Relaxed structures from a DFT study of these cases:
- a 2-atom W cluster on bare Ge(100), with buckled dimers (p(2×2))
- a single W adatom on bare Ge(100), with buckled dimers (p(2×2))
- a 3-atom W cluster on bare Ge(100), with buckled dimers (p(2×2))

They can include metastable forms and reference structures, such as a clean host or a free molecule. Learned potentials proposed many of the starting structures, and made any amorphous part.

A slab (Ge56H16W), relaxed in r2SCAN+rVV10 with the first 32 atoms held:
73
Lattice="11.3135 0 0 0 11.3135 0 0 0 28.2" pbc="T T F"
H 3.683 0.842 2.007
H 9.322 0.855 2
H 4.815 1.974 2.007
H 10.459 1.992 2
H 0.855 3.665 2
H 6.499 3.683 2.007
H 1.992 4.802 2
H 7.63 4.815 2.007
H 3.665 6.512 2
H 9.34 6.499 2.007
H 4.802 7.648 2
H 10.472 7.63 2.007
H 0.842 9.34 2.007
H 6.512 9.322 2
H 1.974 10.472 2.007
H 7.648 10.459 2
Ge 2.828 0 2.938
Ge 8.485 0 2.938
Ge 0 2.828 2.938
Ge 5.657 2.828 2.938
Ge 2.828 5.657 2.938
Ge 8.485 5.657 2.938
Ge 0 8.485 2.938
Ge 5.657 8.485 2.938
Ge 1.414 1.414 4.352
Ge 7.071 1.414 4.352
Ge 4.243 4.242 4.352
Ge 9.899 4.242 4.352
Ge 1.414 7.071 4.352
Ge 7.071 7.071 4.352
Ge 4.243 9.899 4.352
Ge 9.899 9.899 4.352
Ge 5.658 0.011 5.73
Ge 2.809 2.861 5.748
Ge 8.504 2.809 5.768
Ge 0.009 5.65 5.766
Ge 5.649 5.662 5.761
Ge 2.857 8.447 5.775
Ge 8.458 8.508 5.767
Ge 11.307 11.307 5.76
Ge 4.237 1.429 7.085
Ge 7.063 4.231 7.126
Ge 9.879 7.067 7.129
Ge 1.402 9.858 7.125
Ge 9.888 1.375 7.228
Ge 1.452 4.28 7.232
Ge 7.069 9.974 7.196
Ge 4.253 7.031 7.264
Ge 5.626 2.833 8.506
Ge 8.499 5.609 8.507
Ge 11.29 8.444 8.537
Ge 2.839 11.3 8.457
Ge 0.11 2.725 8.59
Ge 5.614 8.606 8.615
Ge 8.445 0.031 8.722
Ge 2.817 5.68 8.774
Ge 10.113 4.282 9.924
Ge 7.346 7.504 9.942
Ge 1.575 1.391 10.062
Ge 7.101 1.604 10.105
Ge 4.149 4.023 10.069
Ge 1.354 7.174 10.113
Ge 9.811 9.761 10.07
Ge 4.081 9.894 10.083
Ge 4.948 0.735 10.845
Ge 0.681 10.575 10.829
W 8.328 5.671 11.111
Ge 6.127 4.895 11.187
Ge 8.522 3.084 11.585
Ge 10.998 6.001 11.56
Ge 3.212 2.364 11.714
Ge 2.37 8.898 11.668
Ge 9.29 7.967 11.78

A slab (Ge56H16W), relaxed in PBEsol with the first 32 atoms held:
73
Lattice="11.3135 0 0 0 11.3135 0 0 0 28.2" pbc="T T F"
H 3.683 0.842 2.007
H 9.322 0.855 2
H 4.815 1.974 2.007
H 10.459 1.992 2
H 0.855 3.665 2
H 6.499 3.683 2.007
H 1.992 4.802 2
H 7.63 4.815 2.007
H 3.665 6.512 2
H 9.34 6.499 2.007
H 4.802 7.648 2
H 10.472 7.63 2.007
H 0.842 9.34 2.007
H 6.512 9.322 2
H 1.974 10.472 2.007
H 7.648 10.459 2
Ge 2.828 0 2.938
Ge 8.485 0 2.938
Ge 0 2.828 2.938
Ge 5.657 2.828 2.938
Ge 2.828 5.657 2.938
Ge 8.485 5.657 2.938
Ge 0 8.485 2.938
Ge 5.657 8.485 2.938
Ge 1.414 1.414 4.352
Ge 7.071 1.414 4.352
Ge 4.243 4.242 4.352
Ge 9.899 4.242 4.352
Ge 1.414 7.071 4.352
Ge 7.071 7.071 4.352
Ge 4.243 9.899 4.352
Ge 9.899 9.899 4.352
Ge 5.655 0.011 5.731
Ge 8.503 2.81 5.774
Ge 2.807 2.864 5.752
Ge 0.009 5.651 5.77
Ge 5.648 5.663 5.764
Ge 2.859 8.446 5.785
Ge 8.458 8.51 5.773
Ge 11.308 11.305 5.768
Ge 4.235 1.428 7.092
Ge 7.06 4.234 7.134
Ge 9.88 7.069 7.137
Ge 1.405 9.859 7.146
Ge 9.884 1.371 7.237
Ge 1.453 4.281 7.244
Ge 7.064 9.977 7.203
Ge 4.259 7.03 7.28
Ge 5.618 2.835 8.518
Ge 8.481 5.633 8.517
Ge 2.843 11.303 8.486
Ge 0.119 2.71 8.6
Ge 11.282 8.448 8.563
Ge 5.619 8.61 8.637
Ge 8.43 0.039 8.736
Ge 2.819 5.681 8.791
Ge 10.157 4.343 9.886
Ge 7.382 7.533 9.975
Ge 1.577 1.392 10.098
Ge 7.089 1.615 10.129
Ge 4.137 4.01 10.091
Ge 1.363 7.182 10.136
Ge 9.764 9.738 10.088
Ge 4.071 9.878 10.115
Ge 4.919 0.749 10.838
Ge 0.664 10.55 10.81
W 8.364 5.665 11.119
Ge 6.162 4.861 11.166
Ge 8.543 3.108 11.56
Ge 10.998 6.019 11.587
Ge 2.352 8.903 11.706
Ge 3.209 2.367 11.76
Ge 9.302 7.961 11.849

A slab (Ge56H16W), relaxed in rev-vdW-DF2 with the first 32 atoms held:
73
Lattice="11.3135 0 0 0 11.3135 0 0 0 28.2" pbc="T T F"
H 3.683 0.842 2.007
H 9.322 0.855 2
H 4.815 1.974 2.007
H 10.459 1.992 2
H 0.855 3.665 2
H 6.499 3.683 2.007
H 1.992 4.802 2
H 7.63 4.815 2.007
H 3.665 6.512 2
H 9.34 6.499 2.007
H 4.802 7.648 2
H 10.472 7.63 2.007
H 0.842 9.34 2.007
H 6.512 9.322 2
H 1.974 10.472 2.007
H 7.648 10.459 2
Ge 2.828 0 2.938
Ge 8.485 0 2.938
Ge 0 2.828 2.938
Ge 5.657 2.828 2.938
Ge 2.828 5.657 2.938
Ge 8.485 5.657 2.938
Ge 0 8.485 2.938
Ge 5.657 8.485 2.938
Ge 1.414 1.414 4.352
Ge 7.071 1.414 4.352
Ge 4.243 4.242 4.352
Ge 9.899 4.242 4.352
Ge 1.414 7.071 4.352
Ge 7.071 7.071 4.352
Ge 4.243 9.899 4.352
Ge 9.899 9.899 4.352
Ge 5.65 0.019 5.758
Ge 8.5 2.81 5.805
Ge 2.81 2.861 5.785
Ge 0.005 5.656 5.801
Ge 5.657 5.657 5.795
Ge 2.858 8.446 5.817
Ge 8.458 8.506 5.809
Ge 11.311 11.301 5.795
Ge 4.242 1.433 7.163
Ge 7.067 4.232 7.209
Ge 9.883 7.071 7.216
Ge 1.401 9.856 7.208
Ge 7.067 9.991 7.247
Ge 9.886 1.367 7.285
Ge 1.454 4.288 7.29
Ge 4.267 7.027 7.33
Ge 5.619 2.841 8.631
Ge 8.518 5.599 8.638
Ge 2.848 11.295 8.569
Ge 0.127 2.707 8.665
Ge 11.273 8.463 8.679
Ge 5.628 8.619 8.705
Ge 8.439 0.036 8.816
Ge 2.813 5.688 8.862
Ge 10.149 4.253 10.085
Ge 7.408 7.572 10.098
Ge 1.561 1.371 10.198
Ge 7.119 1.618 10.249
Ge 4.108 4.021 10.211
Ge 9.698 9.706 10.246
Ge 4.078 9.867 10.227
Ge 1.365 7.173 10.252
Ge 4.941 0.737 11.001
Ge 0.62 10.532 10.982
W 8.347 5.676 11.249
Ge 6.094 4.98 11.319
Ge 8.523 3.093 11.798
Ge 11.048 5.958 11.757
Ge 3.171 2.372 11.918
Ge 2.377 8.869 11.877
Ge 9.344 7.903 12.131

A slab (Ge56H16W2), relaxed in r2SCAN+rVV10 with the first 32 atoms held:
74
Lattice="11.3135 0 0 0 11.3135 0 0 0 28.2" pbc="T T F"
H 3.683 0.842 2.007
H 9.322 0.855 2
H 4.815 1.974 2.007
H 10.459 1.992 2
H 0.855 3.665 2
H 6.499 3.683 2.007
H 1.992 4.802 2
H 7.63 4.815 2.007
H 3.665 6.512 2
H 9.34 6.499 2.007
H 4.802 7.648 2
H 10.472 7.63 2.007
H 0.842 9.34 2.007
H 6.512 9.322 2
H 1.974 10.472 2.007
H 7.648 10.459 2
Ge 2.828 0 2.938
Ge 8.485 0 2.938
Ge 0 2.828 2.938
Ge 5.657 2.828 2.938
Ge 2.828 5.657 2.938
Ge 8.485 5.657 2.938
Ge 0 8.485 2.938
Ge 5.657 8.485 2.938
Ge 1.414 1.414 4.352
Ge 7.071 1.414 4.352
Ge 4.243 4.242 4.352
Ge 9.899 4.242 4.352
Ge 1.414 7.071 4.352
Ge 7.071 7.071 4.352
Ge 4.243 9.899 4.352
Ge 9.899 9.899 4.352
Ge 0.012 0.01 5.737
Ge 8.511 2.821 5.732
Ge 2.805 2.863 5.778
Ge 0.024 5.635 5.767
Ge 5.626 5.669 5.768
Ge 2.845 8.448 5.78
Ge 8.445 8.512 5.769
Ge 5.672 11.295 5.79
Ge 4.187 1.377 7.128
Ge 10.015 1.514 7.147
Ge 7.07 4.222 7.087
Ge 9.887 7.075 7.081
Ge 1.43 9.914 7.115
Ge 1.433 4.275 7.276
Ge 4.215 7.026 7.276
Ge 7.003 9.831 7.301
Ge 8.569 0.086 8.466
Ge 5.63 2.838 8.483
Ge 8.489 5.633 8.451
Ge 0.04 8.425 8.452
Ge 2.819 11.28 8.557
Ge 0.088 2.842 8.752
Ge 2.794 5.665 8.836
Ge 5.537 8.419 8.811
Ge 6.905 1.282 9.91
Ge 9.807 9.706 9.884
Ge 9.835 4.312 10.005
Ge 7.08 6.883 10.043
Ge 1.523 1.329 10.109
Ge 4.12 3.924 10.168
Ge 1.337 7.272 10.174
Ge 3.967 9.816 10.161
W 9.179 0.627 11.042
Ge 6.306 4.707 10.97
Ge 10.659 6.278 11.324
Ge 8.226 3.03 11.392
W 7.554 10.364 11.446
Ge 0.224 10.943 11.4
Ge 5.23 0.186 11.487
Ge 8.712 8.024 11.502
Ge 3.337 2.119 11.746
Ge 2.139 9.046 11.799

A slab (Ge56H16W2, net moment 2 μB), relaxed in r2SCAN+rVV10 with the first 32 atoms held:
74
Lattice="11.3135 0 0 0 11.3135 0 0 0 28.2" pbc="T T F"
H 3.683 0.842 2.007
H 9.322 0.855 2
H 4.815 1.974 2.007
H 10.459 1.992 2
H 0.855 3.665 2
H 6.499 3.683 2.007
H 1.992 4.802 2
H 7.63 4.815 2.007
H 3.665 6.512 2
H 9.34 6.499 2.007
H 4.802 7.648 2
H 10.472 7.63 2.007
H 0.842 9.34 2.007
H 6.512 9.322 2
H 1.974 10.472 2.007
H 7.648 10.459 2
Ge 2.828 0 2.938
Ge 8.485 0 2.938
Ge 0 2.828 2.938
Ge 5.657 2.828 2.938
Ge 2.828 5.657 2.938
Ge 8.485 5.657 2.938
Ge 0 8.485 2.938
Ge 5.657 8.485 2.938
Ge 1.414 1.414 4.352
Ge 7.071 1.414 4.352
Ge 4.243 4.242 4.352
Ge 9.899 4.242 4.352
Ge 1.414 7.071 4.352
Ge 7.071 7.071 4.352
Ge 4.243 9.899 4.352
Ge 9.899 9.899 4.352
Ge 5.677 11.286 5.745
Ge 0.005 0.016 5.758
Ge 8.477 2.823 5.766
Ge 2.786 2.877 5.75
Ge 0.011 5.647 5.776
Ge 5.642 5.643 5.754
Ge 2.835 8.494 5.761
Ge 8.496 8.479 5.77
Ge 4.245 1.441 7.036
Ge 9.913 1.428 7.191
Ge 7.059 4.246 7.171
Ge 4.231 7.053 7.177
Ge 9.914 7.057 7.182
Ge 1.427 9.924 7.161
Ge 7.082 9.874 7.213
Ge 1.396 4.258 7.275
Ge 2.861 0.114 8.471
Ge 5.605 2.773 8.496
Ge 8.493 5.61 8.586
Ge 5.77 8.308 8.615
Ge 0.063 8.491 8.563
Ge 8.596 11.224 8.607
Ge 11.179 2.921 8.698
Ge 2.75 5.789 8.694
Ge 4.182 9.704 9.807
Ge 1.187 1.335 10.021
Ge 7.314 1.453 9.983
Ge 4.273 4.419 10.031
Ge 10.055 9.893 10.102
Ge 9.721 4.269 10.22
Ge 6.963 6.768 10.19
Ge 1.33 7.19 10.217
Ge 9.154 7.703 10.855
W 5.192 2.313 11.028
W 3.288 0.335 11.078
Ge 5.781 11.136 11.369
Ge 2.713 2.832 11.467
Ge 2.365 9.172 11.541
Ge 10.859 6.057 11.663
Ge 0.431 10.933 11.735
Ge 7.941 3.137 11.782
Ge 6.027 4.969 11.849

A slab (Ge56H16W2), relaxed in PBEsol with the first 32 atoms held:
74
Lattice="11.3135 0 0 0 11.3135 0 0 0 28.2" pbc="T T F"
H 3.683 0.842 2.007
H 9.322 0.855 2
H 4.815 1.974 2.007
H 10.459 1.992 2
H 0.855 3.665 2
H 6.499 3.683 2.007
H 1.992 4.802 2
H 7.63 4.815 2.007
H 3.665 6.512 2
H 9.34 6.499 2.007
H 4.802 7.648 2
H 10.472 7.63 2.007
H 0.842 9.34 2.007
H 6.512 9.322 2
H 1.974 10.472 2.007
H 7.648 10.459 2
Ge 2.828 0 2.938
Ge 8.485 0 2.938
Ge 0 2.828 2.938
Ge 5.657 2.828 2.938
Ge 2.828 5.657 2.938
Ge 8.485 5.657 2.938
Ge 0 8.485 2.938
Ge 5.657 8.485 2.938
Ge 1.414 1.414 4.352
Ge 7.071 1.414 4.352
Ge 4.243 4.242 4.352
Ge 9.899 4.242 4.352
Ge 1.414 7.071 4.352
Ge 7.071 7.071 4.352
Ge 4.243 9.899 4.352
Ge 9.899 9.899 4.352
Ge 2.783 2.873 5.748
Ge 5.688 11.282 5.744
Ge 0.002 0.015 5.758
Ge 8.478 2.826 5.775
Ge 0.013 5.643 5.788
Ge 5.641 5.653 5.758
Ge 2.831 8.492 5.774
Ge 8.508 8.463 5.782
Ge 4.239 1.427 7.024
Ge 9.909 1.419 7.202
Ge 7.057 4.258 7.172
Ge 9.928 7.05 7.232
Ge 4.24 7.062 7.201
Ge 1.406 9.92 7.17
Ge 7.101 9.873 7.204
Ge 1.401 4.254 7.284
Ge 2.846 0.112 8.459
Ge 5.556 2.813 8.463
Ge 8.465 5.61 8.636
Ge 5.793 8.338 8.621
Ge 0.048 8.519 8.634
Ge 8.633 11.182 8.625
Ge 11.188 2.904 8.715
Ge 2.752 5.779 8.71
Ge 7.232 1.481 9.778
Ge 4.165 9.733 9.752
Ge 1.229 1.374 10.069
Ge 4.274 4.416 10.062
Ge 6.972 6.836 10.218
Ge 1.36 7.196 10.241
Ge 10.124 9.987 10.226
Ge 9.764 4.287 10.254
Ge 9.198 7.758 10.83
W 3.27 0.362 11.072
W 5.279 2.374 11.074
Ge 5.767 11.181 11.336
Ge 2.822 2.829 11.628
Ge 7.819 3.188 11.592
Ge 2.486 9.117 11.56
Ge 10.867 6.1 11.686
Ge 6.032 5.027 11.848
Ge 0.652 10.898 11.847

A slab (Ge56H16W2), relaxed in rev-vdW-DF2 with the first 32 atoms held:
74
Lattice="11.3135 0 0 0 11.3135 0 0 0 28.2" pbc="T T F"
H 3.683 0.842 2.007
H 9.322 0.855 2
H 4.815 1.974 2.007
H 10.459 1.992 2
H 0.855 3.665 2
H 6.499 3.683 2.007
H 1.992 4.802 2
H 7.63 4.815 2.007
H 3.665 6.512 2
H 9.34 6.499 2.007
H 4.802 7.648 2
H 10.472 7.63 2.007
H 0.842 9.34 2.007
H 6.512 9.322 2
H 1.974 10.472 2.007
H 7.648 10.459 2
Ge 2.828 0 2.938
Ge 8.485 0 2.938
Ge 0 2.828 2.938
Ge 5.657 2.828 2.938
Ge 2.828 5.657 2.938
Ge 8.485 5.657 2.938
Ge 0 8.485 2.938
Ge 5.657 8.485 2.938
Ge 1.414 1.414 4.352
Ge 7.071 1.414 4.352
Ge 4.243 4.242 4.352
Ge 9.899 4.242 4.352
Ge 1.414 7.071 4.352
Ge 7.071 7.071 4.352
Ge 4.243 9.899 4.352
Ge 9.899 9.899 4.352
Ge 0.003 0.015 5.797
Ge 8.471 2.833 5.803
Ge 2.792 2.876 5.779
Ge 0.003 5.651 5.828
Ge 5.638 5.65 5.796
Ge 2.827 8.506 5.794
Ge 8.5 8.469 5.81
Ge 5.677 11.281 5.774
Ge 4.25 1.437 7.097
Ge 4.241 7.091 7.239
Ge 9.902 1.428 7.253
Ge 1.421 4.261 7.334
Ge 7.072 4.272 7.261
Ge 9.893 7.048 7.293
Ge 1.422 9.922 7.252
Ge 7.068 9.86 7.263
Ge 2.863 0.122 8.591
Ge 5.649 2.738 8.595
Ge 5.804 8.29 8.742
Ge 0.068 8.477 8.705
Ge 8.589 11.193 8.677
Ge 11.182 2.935 8.764
Ge 8.444 5.644 8.795
Ge 2.76 5.831 8.78
Ge 4.198 9.697 9.98
Ge 7.308 1.386 10.142
Ge 4.369 4.463 10.102
Ge 1.114 1.33 10.181
Ge 10.021 9.877 10.256
Ge 9.773 4.27 10.368
Ge 1.356 7.196 10.405
Ge 6.819 6.696 10.502
Ge 9.102 7.653 11.028
W 5.153 2.357 11.145
W 3.257 0.357 11.174
Ge 2.659 2.899 11.582
Ge 5.782 11.167 11.632
Ge 2.333 9.237 11.773
Ge 10.888 6.035 11.884
Ge 8.149 2.929 11.954
Ge 0.371 10.955 11.975
Ge 6.129 4.532 12.251

A slab (Ge56H16W3), relaxed in r2SCAN+rVV10 with the first 32 atoms held:
75
Lattice="11.3135 0 0 0 11.3135 0 0 0 28.2" pbc="T T F"
H 3.683 0.842 2.007
H 9.322 0.855 2
H 4.815 1.974 2.007
H 10.459 1.992 2
H 0.855 3.665 2
H 6.499 3.683 2.007
H 1.992 4.802 2
H 7.63 4.815 2.007
H 3.665 6.512 2
H 9.34 6.499 2.007
H 4.802 7.648 2
H 10.472 7.63 2.007
H 0.842 9.34 2.007
H 6.512 9.322 2
H 1.974 10.472 2.007
H 7.648 10.459 2
Ge 2.828 0 2.938
Ge 8.485 0 2.938
Ge 0 2.828 2.938
Ge 5.657 2.828 2.938
Ge 2.828 5.657 2.938
Ge 8.485 5.657 2.938
Ge 0 8.485 2.938
Ge 5.657 8.485 2.938
Ge 1.414 1.414 4.352
Ge 7.071 1.414 4.352
Ge 4.243 4.242 4.352
Ge 9.899 4.242 4.352
Ge 1.414 7.071 4.352
Ge 7.071 7.071 4.352
Ge 4.243 9.899 4.352
Ge 9.899 9.899 4.352
Ge 0.032 5.611 5.742
Ge 8.458 8.497 5.727
Ge 11.281 0.05 5.779
Ge 2.812 2.831 5.798
Ge 8.527 2.8 5.766
Ge 5.594 5.711 5.772
Ge 2.869 8.447 5.76
Ge 5.691 11.293 5.759
Ge 7.147 4.351 7.043
Ge 9.89 7.046 7.02
Ge 4.306 1.428 7.134
Ge 1.393 9.857 7.056
Ge 7.076 9.868 7.205
Ge 9.876 1.416 7.306
Ge 1.392 4.235 7.273
Ge 4.171 7.042 7.316
Ge 0.005 8.393 8.382
Ge 8.516 5.74 8.498
Ge 8.387 0.005 8.676
Ge 5.978 3.061 8.686
Ge 5.65 8.472 8.657
Ge 11.266 2.897 8.783
Ge 2.764 5.592 8.809
Ge 2.497 10.993 8.908
W 4.447 1.358 9.633
Ge 9.963 9.825 9.784
Ge 7.059 7 10
Ge 9.852 4.499 10.148
Ge 1.13 7.015 10.076
Ge 4.295 4.184 10.219
Ge 1.622 1.673 10.258
Ge 4.509 9.937 10.296
W 6.886 1.243 10.371
Ge 2.251 9.111 10.807
Ge 0.593 10.855 10.953
Ge 7.666 3.607 11.052
Ge 8.785 8.281 11.271
Ge 5.985 5.434 11.708
Ge 3.435 2.413 11.876
Ge 10.69 6.29 11.851
W 5.364 0.418 11.989
Ge 7.103 10.035 12.018
Ge 6.854 2.212 12.933

A slab (Ge56H16W3), relaxed in PBEsol with the first 32 atoms held:
75
Lattice="11.3135 0 0 0 11.3135 0 0 0 28.2" pbc="T T F"
H 3.683 0.842 2.007
H 9.322 0.855 2
H 4.815 1.974 2.007
H 10.459 1.992 2
H 0.855 3.665 2
H 6.499 3.683 2.007
H 1.992 4.802 2
H 7.63 4.815 2.007
H 3.665 6.512 2
H 9.34 6.499 2.007
H 4.802 7.648 2
H 10.472 7.63 2.007
H 0.842 9.34 2.007
H 6.512 9.322 2
H 1.974 10.472 2.007
H 7.648 10.459 2
Ge 2.828 0 2.938
Ge 8.485 0 2.938
Ge 0 2.828 2.938
Ge 5.657 2.828 2.938
Ge 2.828 5.657 2.938
Ge 8.485 5.657 2.938
Ge 0 8.485 2.938
Ge 5.657 8.485 2.938
Ge 1.414 1.414 4.352
Ge 7.071 1.414 4.352
Ge 4.243 4.242 4.352
Ge 9.899 4.242 4.352
Ge 1.414 7.071 4.352
Ge 7.071 7.071 4.352
Ge 4.243 9.899 4.352
Ge 9.899 9.899 4.352
Ge 0.028 5.614 5.743
Ge 8.452 8.507 5.738
Ge 11.276 0.054 5.783
Ge 2.821 2.831 5.798
Ge 8.533 2.799 5.764
Ge 5.59 5.711 5.781
Ge 2.873 8.443 5.758
Ge 5.682 11.289 5.775
Ge 9.889 7.055 7.029
Ge 7.139 4.333 7.053
Ge 1.398 9.86 7.052
Ge 4.296 1.425 7.167
Ge 7.078 9.873 7.236
Ge 9.869 1.412 7.315
Ge 1.395 4.238 7.259
Ge 4.174 7.05 7.331
Ge 0.014 8.401 8.405
Ge 8.504 5.744 8.512
Ge 8.354 0.053 8.712
Ge 6.063 2.913 8.68
Ge 5.657 8.462 8.704
Ge 11.283 2.897 8.771
Ge 2.769 5.582 8.801
Ge 2.53 10.963 8.912
W 4.388 1.343 9.677
Ge 9.95 9.849 9.794
Ge 4.3 4.097 10.128
Ge 9.932 4.555 10.128
Ge 1.122 6.988 10.093
Ge 7.072 6.984 10.068
Ge 1.665 1.702 10.226
Ge 4.534 9.912 10.38
W 6.921 1.228 10.501
Ge 2.241 9.1 10.81
Ge 7.728 3.596 10.893
Ge 0.605 10.881 10.929
Ge 8.777 8.32 11.317
Ge 5.965 5.288 11.708
Ge 3.41 2.476 11.906
Ge 10.672 6.33 11.873
Ge 7.095 10.176 11.926
W 5.236 0.5 12
Ge 6.576 2.546 12.874

A slab (Ge56H16W3), relaxed in rev-vdW-DF2 with the first 32 atoms held:
75
Lattice="11.3135 0 0 0 11.3135 0 0 0 28.2" pbc="T T F"
H 3.683 0.842 2.007
H 9.322 0.855 2
H 4.815 1.974 2.007
H 10.459 1.992 2
H 0.855 3.665 2
H 6.499 3.683 2.007
H 1.992 4.802 2
H 7.63 4.815 2.007
H 3.665 6.512 2
H 9.34 6.499 2.007
H 4.802 7.648 2
H 10.472 7.63 2.007
H 0.842 9.34 2.007
H 6.512 9.322 2
H 1.974 10.472 2.007
H 7.648 10.459 2
Ge 2.828 0 2.938
Ge 8.485 0 2.938
Ge 0 2.828 2.938
Ge 5.657 2.828 2.938
Ge 2.828 5.657 2.938
Ge 8.485 5.657 2.938
Ge 0 8.485 2.938
Ge 5.657 8.485 2.938
Ge 1.414 1.414 4.352
Ge 7.071 1.414 4.352
Ge 4.243 4.242 4.352
Ge 9.899 4.242 4.352
Ge 1.414 7.071 4.352
Ge 7.071 7.071 4.352
Ge 4.243 9.899 4.352
Ge 9.899 9.899 4.352
Ge 11.278 0.05 5.818
Ge 2.82 2.821 5.837
Ge 8.536 2.792 5.795
Ge 0.031 5.613 5.776
Ge 5.59 5.713 5.808
Ge 2.873 8.446 5.795
Ge 8.457 8.501 5.761
Ge 5.677 11.306 5.802
Ge 7.162 4.354 7.098
Ge 9.896 7.058 7.088
Ge 1.412 9.872 7.131
Ge 4.295 1.425 7.251
Ge 1.392 4.23 7.325
Ge 7.074 9.877 7.262
Ge 9.863 1.402 7.382
Ge 4.164 7.037 7.386
Ge 0.015 8.405 8.49
Ge 8.521 5.745 8.604
Ge 5.653 8.475 8.742
Ge 8.34 0.024 8.793
Ge 6.031 3.038 8.788
Ge 11.267 2.892 8.866
Ge 2.765 5.574 8.904
Ge 2.503 10.998 9.041
W 4.459 1.374 9.783
Ge 9.945 9.836 9.911
Ge 7.047 7.003 10.14
Ge 1.114 6.982 10.207
Ge 4.322 4.178 10.338
Ge 9.879 4.503 10.278
Ge 1.65 1.719 10.385
Ge 4.531 9.923 10.44
W 6.896 1.253 10.552
Ge 2.24 9.106 10.963
Ge 0.571 10.895 11.128
Ge 7.65 3.639 11.195
Ge 8.806 8.266 11.44
Ge 5.95 5.471 11.905
Ge 10.704 6.27 12.04
Ge 3.445 2.442 12.078
W 5.338 0.422 12.15
Ge 7.098 10.03 12.209
Ge 6.823 2.237 13.13
